Relaxed crystal structures

Hf (P63/mmc), relaxed in PBEsol:
{"group": "P6_3/mmc", "cell": {"a": 3.159, "c": 4.998}, "sites": [["Hf", "2c", "1/3", "2/3", 0.25]]}
